Relaxed structures from a DFT study of interstitial N in SiO2 (P3221)

They can include metastable forms, forms that only their symmetry keeps from distorting, and reference structures, such as a clean host or a free molecule. Many lattices were held, and may come from another functional. Learned potentials proposed many of the starting structures, and made any amorphous part.

A supercell with the defect (1 N, 96 O and 48 Si atoms, charge -2, net moment 1 μB), relaxed in HSE06:
145
Lattice="-12.2981 4.2602 0 -2.4596 -12.7805 0 7.3788 4.2602 10.8321" pbc="T T T"
Si -6.013 -10.589 0.046
Si -8.461 -6.26 0.045
Si -13.423 -6.221 0.017
Si -6.08 -2.063 0
Si -1.208 -2.075 0.035
Si -10.963 -1.979 0.001
Si -8.581 2.225 0.017
O -11.933 -6.001 0.602
O -2.147 -6.03 0.636
O -4.651 -1.837 0.599
O -4.576 -10.455 0.733
O -7.043 -5.952 0.731
O -9.52 -1.721 0.655
O -12.026 2.447 0.652
O -7.154 2.515 0.683
O -7.111 -2.569 1.144
O -4.695 1.896 1.12
O -2.075 -10.911 1.228
O -4.606 -6.773 1.152
O -9.501 -6.734 1.187
O -2.195 -2.619 1.152
O -11.978 -2.409 1.173
O -9.578 1.689 1.16
Si -10.972 -6.503 1.795
Si -1.14 -6.457 1.816
Si -8.528 -2.261 1.808
O -3.182 -0.339 1.843
Si -11.021 1.986 1.812
Si -6.11 2.039 1.819
Si -3.536 -10.781 1.935
Si -6.027 -6.506 1.863
Si -3.599 -2.048 1.894
O -4.217 -3.658 2.248
O -11.497 -7.883 2.43
O -6.594 -7.902 2.443
O -1.571 -7.845 2.495
O -9.105 -3.62 2.452
O 0.794 -3.637 2.511
O -6.597 0.646 2.457
O -3.561 -9.454 2.876
O 1.401 -1.127 2.936
O -1.299 0.745 2.853
O -10.948 -5.387 2.962
O -1.113 -5.342 2.974
O -8.434 -1.149 2.969
O -6.054 3.161 2.978
O -5.909 -5.463 3.073
Si -4.982 -4.19 3.529
N -3.671 -1.547 3.546
Si -2.659 -0.109 3.457
Si -7.525 -8.515 3.61
Si -2.577 -8.44 3.609
Si -10.023 -4.244 3.617
Si -7.501 -0.008 3.617
Si -9.973 4.268 3.588
Si -0.183 -4.219 3.653
O -3.552 1.169 4.094
O -8.448 -7.354 4.244
O -3.446 -7.271 4.283
O -6.016 -3.174 4.263
O -10.953 -3.111 4.276
O -1.086 -3.079 4.298
O -8.462 1.118 4.257
O 1.424 1.151 4.257
O -4.011 -4.753 4.725
O -9.031 3.632 4.734
O -1.693 -9.144 4.762
O -9.096 -4.873 4.774
O 0.738 -4.884 4.804
O -6.592 -0.629 4.785
O -1.697 -0.531 4.84
O -4.155 3.631 4.773
Si -3.614 2.19 5.301
Si -8.561 -6.251 5.41
Si 1.269 -6.256 5.443
Si -3.575 -6.13 5.413
Si -6.057 -2.029 5.386
Si -1.215 -1.917 5.42
Si -8.538 2.252 5.399
Si 1.286 2.261 5.408
O -2.19 2.465 6.017
O -7.133 -5.977 6.083
O 0.265 -1.752 6.082
O -9.584 -1.744 6.097
O -7.09 2.5 6.052
O 2.73 2.526 6.073
O -2.163 -5.929 6.167
O -4.705 -1.782 6.207
O -4.642 -6.635 6.519
O -7.132 -2.533 6.506
O 2.738 -2.491 6.546
O -4.624 1.692 6.478
O -7.12 5.998 6.543
O 0.27 -6.779 6.594
O -2.173 -2.492 6.605
O 0.281 1.759 6.562
Si -6.084 -6.457 7.202
Si -8.54 -2.269 7.215
Si 1.281 -2.269 7.203
Si -6.041 1.985 7.166
Si -1.189 1.994 7.177
Si 3.737 1.996 7.215
Si -1.158 -6.504 7.286
Si -3.614 -2.265 7.267
O 3.207 0.614 7.844
O -4.093 4.929 7.849
O -1.693 -7.895 7.891
O 3.224 -7.894 7.879
O 0.802 -3.664 7.852
O -6.583 0.634 7.851
O -1.676 0.633 7.885
O -4.081 -3.65 7.954
O -5.919 3.115 8.31
O -1.134 3.146 8.313
O 3.881 -5.41 8.375
O -6.029 -5.348 8.37
O 1.374 -1.18 8.387
O -3.526 -1.149 8.435
O 3.836 3.107 8.37
O -1.01 -5.436 8.485
Si 2.323 -8.559 9.049
Si -7.5 0.005 9.016
Si 2.292 -0.019 9.019
Si -0.182 4.231 9.024
Si -5.026 4.268 8.989
Si -0.03 -4.299 9.079
Si -5.085 -4.247 9.061
Si -2.574 -0.015 9.051
O 1.317 1.089 9.643
O 1.378 -7.443 9.712
O -6.013 -3.1 9.703
O 3.856 -3.132 9.676
O -3.507 1.104 9.736
O -5.989 5.347 9.669
O -1.101 5.388 9.672
O -0.946 -3.173 9.781
O 3.259 -0.646 10.142
O -4.068 3.635 10.122
O 5.755 3.563 10.135
O -4.207 -4.913 10.235
O 0.996 -4.92 10.15
O -1.606 -0.654 10.172
O -6.541 -0.59 10.168
O 0.708 3.561 10.176
Si 3.772 -2 10.83
